Relaxed structures from a DFT study of CH3C(CH3)NCHC adsorbed on Si-terminated CoSi2(111)

They can include metastable forms and reference structures, such as a clean host or a free molecule. Learned potentials proposed many of the starting structures, and made any amorphous part.

A slab (C5Co36H7NSi72), relaxed in rev-vdW-DF2 with the first 54 atoms held:
121
Lattice="11.3475 0 0 -5.6737 9.8272 0 0 0 30" pbc="T T F"
Si 0 2.184 6
Si 3.783 2.184 6
Si 7.565 2.184 6
Si -1.891 5.46 6
Si 1.891 5.46 6
Si 5.674 5.46 6
Si -3.782 8.735 6
Si 0 8.735 6
Si 3.783 8.735 6
Co 1.891 1.092 6.772
Co 5.674 1.092 6.772
Co 9.456 1.092 6.772
Co 0 4.368 6.772
Co 3.783 4.368 6.772
Co 7.565 4.368 6.772
Co -1.891 7.643 6.772
Co 1.891 7.643 6.772
Co 5.674 7.643 6.772
Si 0 0 7.544
Si 3.783 0 7.544
Si 7.565 0 7.544
Si -1.891 3.276 7.544
Si 1.891 3.276 7.544
Si 5.674 3.276 7.544
Si -3.783 6.552 7.544
Si 0 6.552 7.544
Si 3.783 6.552 7.544
Si 1.891 1.092 9.088
Si 5.674 1.092 9.088
Si 9.456 1.092 9.088
Si 0 4.368 9.088
Si 3.783 4.368 9.088
Si 7.565 4.368 9.088
Si -1.891 7.643 9.088
Si 1.891 7.643 9.088
Si 5.674 7.643 9.088
Co 0 0 9.861
Co 3.783 0 9.861
Co 7.565 0 9.861
Co -1.891 3.276 9.861
Co 1.891 3.276 9.861
Co 5.674 3.276 9.861
Co -3.783 6.552 9.861
Co 0 6.552 9.861
Co 3.783 6.552 9.861
Si 0 2.184 10.633
Si 3.783 2.184 10.633
Si 7.565 2.184 10.633
Si -1.891 5.46 10.633
Si 1.891 5.46 10.633
Si 5.674 5.46 10.633
Si -3.782 8.735 10.633
Si 0 8.735 10.633
Si 3.783 8.735 10.633
Si -1.858 3.26 12.193
Si 1.92 3.255 12.188
Si 5.702 3.256 12.193
Si -3.751 6.544 12.195
Si 0.035 6.532 12.191
Si 3.818 6.528 12.192
Si -5.642 9.816 12.179
Si -1.866 9.813 12.196
Si 1.924 9.811 12.19
Co 0.025 2.168 12.949
Co 3.81 2.17 12.936
Co 7.59 2.17 12.939
Co 1.922 5.438 12.946
Co 5.707 5.438 12.931
Co -1.862 5.45 12.938
Co -3.761 8.73 12.948
Co 0.028 8.72 12.935
Co 3.814 8.717 12.935
Si 1.915 1.09 13.733
Si 5.692 1.083 13.713
Si 9.479 1.077 13.694
Si 0.024 4.351 13.709
Si 3.806 4.351 13.717
Si 7.592 4.357 13.713
Si -1.876 7.635 13.71
Si 1.911 7.628 13.697
Si 5.699 7.626 13.7
Si 5.704 5.444 15.24
Si 0.024 8.731 15.245
Si 3.775 8.708 15.228
Si 0.024 2.168 15.263
Si 3.801 2.185 15.259
Si 7.596 2.169 15.256
Si 1.921 5.45 15.271
Si -1.858 5.452 15.257
Si -3.777 8.765 15.264
Co 5.696 1.095 16.019
Co 9.486 1.056 15.987
Co 0.042 4.354 16.007
Co 3.808 4.356 16.026
Co 7.594 4.355 16.023
Co -1.887 7.647 16.012
Co 1.901 7.636 16.003
Co 5.7 7.636 16
Co 1.937 1.148 16.095
Si 3.81 6.555 16.633
Si -1.862 3.263 16.667
Si 5.698 3.281 16.694
Si -3.765 6.539 16.668
Si 0 6.547 16.679
Si -1.837 9.814 16.662
Si 1.903 9.823 16.683
Si 5.617 9.727 16.806
Si 1.931 3.326 16.854
C 1.059 0.977 17.778
N 1.666 3.033 18.75
C 1.008 1.789 18.853
H 3.222 5.221 18.896
H 1.569 5.814 19.005
C 2.33 5.219 19.549
H 0.37 1.624 19.723
C 1.847 3.837 19.775
H 2.564 5.729 20.491
C 1.5 3.385 21.157
H 1.795 2.34 21.328
H 0.408 3.447 21.322
H 1.983 4.026 21.904

A slab (C5Co36H7NSi72), relaxed in rev-vdW-DF2 with the first 54 atoms held:
121
Lattice="11.3475 0 0 -5.6737 9.8272 0 0 0 30" pbc="T T F"
Si 0 2.184 6
Si 3.783 2.184 6
Si 7.565 2.184 6
Si -1.891 5.46 6
Si 1.891 5.46 6
Si 5.674 5.46 6
Si -3.782 8.735 6
Si 0 8.735 6
Si 3.783 8.735 6
Co 1.891 1.092 6.772
Co 5.674 1.092 6.772
Co 9.456 1.092 6.772
Co 0 4.368 6.772
Co 3.783 4.368 6.772
Co 7.565 4.368 6.772
Co -1.891 7.643 6.772
Co 1.891 7.643 6.772
Co 5.674 7.643 6.772
Si 0 0 7.544
Si 3.783 0 7.544
Si 7.565 0 7.544
Si -1.891 3.276 7.544
Si 1.891 3.276 7.544
Si 5.674 3.276 7.544
Si -3.783 6.552 7.544
Si 0 6.552 7.544
Si 3.783 6.552 7.544
Si 1.891 1.092 9.088
Si 5.674 1.092 9.088
Si 9.456 1.092 9.088
Si 0 4.368 9.088
Si 3.783 4.368 9.088
Si 7.565 4.368 9.088
Si -1.891 7.643 9.088
Si 1.891 7.643 9.088
Si 5.674 7.643 9.088
Co 0 0 9.861
Co 3.783 0 9.861
Co 7.565 0 9.861
Co -1.891 3.276 9.861
Co 1.891 3.276 9.861
Co 5.674 3.276 9.861
Co -3.783 6.552 9.861
Co 0 6.552 9.861
Co 3.783 6.552 9.861
Si 0 2.184 10.633
Si 3.783 2.184 10.633
Si 7.565 2.184 10.633
Si -1.891 5.46 10.633
Si 1.891 5.46 10.633
Si 5.674 5.46 10.633
Si -3.782 8.735 10.633
Si 0 8.735 10.633
Si 3.783 8.735 10.633
Si -1.861 3.253 12.188
Si 1.919 3.259 12.194
Si 5.706 3.255 12.192
Si -3.758 6.527 12.192
Si 0.028 6.53 12.191
Si 3.812 6.543 12.194
Si -5.648 9.813 12.178
Si -1.863 9.812 12.191
Si 1.928 9.813 12.195
Co 0.027 2.167 12.947
Co 3.814 2.171 12.94
Co 7.591 2.169 12.938
Co -1.869 5.435 12.945
Co 1.919 5.449 12.94
Co 5.695 5.436 12.932
Co -3.76 8.717 12.931
Co 0.027 8.719 12.936
Co 3.815 8.727 12.95
Si 1.912 1.076 13.691
Si 5.701 1.082 13.714
Si 9.478 1.088 13.733
Si 0.021 4.351 13.706
Si 3.8 4.356 13.718
Si 7.586 4.351 13.717
Si -1.867 7.626 13.694
Si 1.92 7.636 13.714
Si 5.695 7.627 13.7
Si 5.688 5.443 15.242
Si -3.734 8.707 15.225
Si 0.022 8.728 15.248
Si 0.017 2.164 15.261
Si 3.796 2.169 15.254
Si 7.589 2.183 15.262
Si -1.878 5.448 15.269
Si 1.904 5.449 15.259
Si 3.82 8.765 15.266
Co 1.902 1.056 15.984
Co 5.691 1.093 16.02
Co -0.001 4.353 16.004
Co 3.796 4.354 16.028
Co 7.581 4.354 16.026
Co -1.862 7.635 15.997
Co 1.928 7.646 16.018
Co 5.686 7.635 15.999
Co 9.45 1.144 16.096
Si -3.778 6.554 16.632
Si 1.893 3.261 16.661
Si 5.679 3.278 16.697
Si 0.028 6.545 16.674
Si 3.795 6.537 16.673
Si -1.874 9.823 16.68
Si 1.867 9.813 16.667
Si -5.584 9.727 16.801
Si -1.897 3.325 16.855
C 10.325 0.976 17.779
N -1.628 3.033 18.75
C -0.97 1.79 18.853
H 8.146 5.215 18.91
H -1.548 5.81 18.985
C -2.298 5.218 19.547
H -0.332 1.624 19.724
C -1.809 3.839 19.774
H -2.515 5.734 20.489
C -1.457 3.389 21.156
H 9.591 2.345 21.331
H -0.364 3.444 21.315
H -1.933 4.034 21.903

A slab (C5Co36H7NSi72), relaxed in rev-vdW-DF2 with the first 54 atoms held:
121
Lattice="11.3475 0 0 -5.6737 9.8272 0 0 0 30" pbc="T T F"
Si 0 2.184 6
Si 3.783 2.184 6
Si 7.565 2.184 6
Si -1.891 5.46 6
Si 1.891 5.46 6
Si 5.674 5.46 6
Si -3.782 8.735 6
Si 0 8.735 6
Si 3.783 8.735 6
Co 1.891 1.092 6.772
Co 5.674 1.092 6.772
Co 9.456 1.092 6.772
Co 0 4.368 6.772
Co 3.783 4.368 6.772
Co 7.565 4.368 6.772
Co -1.891 7.643 6.772
Co 1.891 7.643 6.772
Co 5.674 7.643 6.772
Si 0 0 7.544
Si 3.783 0 7.544
Si 7.565 0 7.544
Si -1.891 3.276 7.544
Si 1.891 3.276 7.544
Si 5.674 3.276 7.544
Si -3.783 6.552 7.544
Si 0 6.552 7.544
Si 3.783 6.552 7.544
Si 1.891 1.092 9.088
Si 5.674 1.092 9.088
Si 9.456 1.092 9.088
Si 0 4.368 9.088
Si 3.783 4.368 9.088
Si 7.565 4.368 9.088
Si -1.891 7.643 9.088
Si 1.891 7.643 9.088
Si 5.674 7.643 9.088
Co 0 0 9.861
Co 3.783 0 9.861
Co 7.565 0 9.861
Co -1.891 3.276 9.861
Co 1.891 3.276 9.861
Co 5.674 3.276 9.861
Co -3.783 6.552 9.861
Co 0 6.552 9.861
Co 3.783 6.552 9.861
Si 0 2.184 10.633
Si 3.783 2.184 10.633
Si 7.565 2.184 10.633
Si -1.891 5.46 10.633
Si 1.891 5.46 10.633
Si 5.674 5.46 10.633
Si -3.782 8.735 10.633
Si 0 8.735 10.633
Si 3.783 8.735 10.633
Si -1.867 3.256 12.191
Si 1.926 3.261 12.196
Si 5.697 3.259 12.188
Si -3.754 6.529 12.194
Si 0.036 6.527 12.194
Si 3.812 6.529 12.18
Si -5.643 9.807 12.19
Si -1.863 9.812 12.192
Si 1.913 9.806 12.191
Co 0.024 2.168 12.936
Co 3.809 2.166 12.938
Co 7.581 2.166 12.942
Co -1.86 5.439 12.94
Co 5.696 5.444 12.947
Co -3.752 8.72 12.938
Co 0.018 8.716 12.932
Co 3.806 8.715 12.934
Co 1.927 5.444 12.951
Si 1.917 1.081 13.714
Si 5.691 1.079 13.718
Si 9.474 1.082 13.694
Si 3.811 4.348 13.735
Si 0.029 4.358 13.714
Si 7.581 4.354 13.704
Si -1.872 7.625 13.716
Si 1.909 7.631 13.699
Si 5.694 7.63 13.693
Si 0.027 2.163 15.248
Si 0.014 8.716 15.243
Si 3.802 8.753 15.227
Si 3.815 2.166 15.262
Si 7.583 2.16 15.265
Si -1.872 5.434 15.256
Si 1.955 5.439 15.267
Si 5.686 5.444 15.262
Si -3.766 8.712 15.255
Co 1.921 1.067 16.02
Co 5.69 1.074 16.026
Co 9.482 1.086 15.998
Co 7.569 4.337 16.001
Co 0.04 4.359 16.018
Co -1.877 7.622 16.026
Co 1.91 7.621 15.999
Co 5.668 7.635 15.985
Co 3.841 4.299 16.097
Si 1.911 9.799 16.632
Si 1.882 3.23 16.666
Si -1.867 3.277 16.673
Si 0.009 6.539 16.675
Si 7.566 6.53 16.659
Si -5.657 9.816 16.68
Si -1.87 9.803 16.695
Si 3.761 6.651 16.806
Si 5.726 3.214 16.852
C 4.128 5.146 17.779
N 5.612 3.595 18.747
H 6.74 1.152 18.9
C 4.86 4.783 18.852
H 8.071 2.299 18.978
C 7.186 1.936 19.54
H 5.035 5.418 19.724
C 6.226 3.038 19.769
H 7.529 1.49 20.48
C 6.013 3.565 21.152
H 4.959 3.827 21.329
H 6.607 4.484 21.313
H 6.334 2.829 21.897
